Relaxed surfaces of CdIn5S8 (F-43m)

Miller indices refer to the conventional cell with roughly a = 10.9 Å. A slab's termination, or an adsorbate's site, needn't be the most stable one. Unless it was free, the lattice is the bulk crystal's, which may come from another functional.

A (111) slab (2 Cd, 10 In and 16 S atoms), relaxed in r2SCAN+rVV10 with the first 11 atoms held:
28
Lattice="7.7316 0 0 -3.8658 6.6958 0 0 0 26.1877" pbc="T T F"
S 0 4.464 11.732
S 2.068 1.194 11.84
S 5.663 1.194 11.84
S 3.866 4.307 11.84
In 0 0 12.685
In 3.866 2.232 13.503
Cd 0 4.464 14.263
S 3.866 0.154 15.107
S 2.066 3.271 15.107
S 5.665 3.271 15.107
S 0 0 15.218
In 0 4.464 6.752
Cd 0 0 8.812
S 0 2.434 8.757
S -1.758 5.479 8.757
S 1.758 5.479 8.757
S 3.866 2.232 8.984
In -1.92 3.356 10.244
In 1.92 3.356 10.244
In 0 6.68 10.244
In 1.983 1.145 16.723
In 5.749 1.145 16.723
In 3.866 4.406 16.723
In 0 4.464 17.833
S 0 2.076 18.135
S 3.866 2.232 18.063
S -2.068 5.658 18.135
S 2.068 5.658 18.135

A (111) slab (4 Cd, 20 In and 32 S atoms), relaxed in r2SCAN+rVV10 with the first 22 atoms held:
56
Lattice="7.7316 0 0 0 13.3916 0 0 0 27.0057" pbc="T T F"
S 0 4.464 11.732
S 3.866 11.16 11.732
S 2.068 1.194 11.84
S 5.663 1.194 11.84
S 3.866 4.307 11.84
S 1.797 7.89 11.84
S 5.934 7.89 11.84
S 0 11.003 11.84
In 0 0 12.685
In 3.866 6.696 12.685
In 3.866 2.232 13.503
In 0 8.928 13.503
Cd 0 4.464 14.263
Cd 3.866 11.16 14.263
S 3.866 0.154 15.107
S 2.066 3.271 15.107
S 5.665 3.271 15.107
S 0 6.85 15.107
S 1.8 9.967 15.107
S 5.932 9.967 15.107
S 0 0 15.218
S 3.866 6.696 15.218
In 0 4.45 6.757
S 3.866 9.124 8.727
S 2.102 12.194 8.714
S 5.629 12.194 8.714
S 0 2.409 8.776
S 1.772 5.473 8.781
S 5.96 5.473 8.781
Cd 3.866 6.734 8.879
Cd 0 13.34 8.929
S 3.866 2.248 8.995
S 0 8.914 8.998
In 1.98 10.097 10.118
In 5.751 10.097 10.118
In 3.866 13.326 10.117
In 1.906 3.343 10.214
In 5.826 3.343 10.214
In 0 6.678 10.219
In 3.866 4.377 16.623
In 1.867 7.866 16.626
In 5.865 7.866 16.626
In 1.984 1.127 16.69
In 5.747 1.127 16.69
In 0 11.109 16.693
In 0 4.411 17.807
In 3.866 11.218 17.793
S 3.866 2.25 18.053
S 2.064 5.666 18.122
S 5.668 5.666 18.122
S 3.866 8.782 18.116
S 0 8.908 18.055
S 0 2.056 18.165
S 1.787 12.348 18.16
S 5.945 12.348 18.16
In 3.866 6.723 20.141

A (211) slab (5 Cd, 25 In and 40 S atoms), relaxed in r2SCAN+rVV10 with the first 22 atoms held:
70
Lattice="7.7316 0 0 0 18.9386 0 0 0 25.5397" pbc="T T F"
S 3.866 11.782 11.5
Cd 0 0 11.654
S 0 2.531 11.654
In 0 7.073 11.654
S 0 11.671 11.654
In 0 14.204 11.654
In 3.866 16.581 11.681
S 3.866 2.423 11.81
S 1.797 8.735 12.692
S 5.934 8.735 12.692
In 1.909 3.955 12.756
In 5.822 3.955 12.756
S 2.066 18.095 12.847
S 5.665 18.095 12.847
S 0 5.469 13.732
In 3.866 0.76 13.886
S 3.866 5.358 13.886
In 3.866 7.891 13.886
In 0 10.268 13.913
Cd 3.866 12.626 13.886
S 3.866 15.156 13.886
S 0 15.048 14.042
In 3.866 10.139 6.814
S 0 15.521 7.141
S 3.866 15.255 7.507
S 2.05 2.455 7.954
S 5.682 2.455 7.954
Cd 0 13.201 7.977
S 2.042 11.846 8.336
S 5.69 11.846 8.336
In 1.879 16.585 8.517
In 5.852 16.585 8.517
In 0 2.291 9.124
S 0 18.266 9.196
In 3.866 13.347 9.303
In 3.866 1.782 9.385
S 3.866 8.888 9.382
S 3.866 18.084 9.462
S 0 8.776 9.66
Cd 3.866 6.574 10.344
In 1.938 10.247 10.43
In 5.794 10.247 10.43
S 2.057 15 10.541
S 5.675 15 10.541
S 1.752 5.438 10.678
S 5.98 5.438 10.678
In 0 1.012 14.766
S 2.101 2.443 14.894
S 5.631 2.443 14.894
S 1.757 11.851 14.985
S 5.975 11.851 14.985
In 1.977 16.616 15.099
In 5.755 16.616 15.099
S 3.866 18.117 15.945
S 0 8.74 16.102
In 3.866 4.327 16.21
S 3.866 8.7 16.248
S 0 17.911 16.168
Cd 0 5.955 16.253
In 0 13.431 16.265
In 1.902 10.316 16.989
In 5.83 10.316 16.989
In 3.866 13.692 17.225
S 1.826 14.984 17.187
S 5.906 14.984 17.187
S 2.051 5.296 17.542
S 5.68 5.296 17.542
S 0 11.604 18.151
S 3.866 11.465 18.273
In 3.866 6.999 18.65
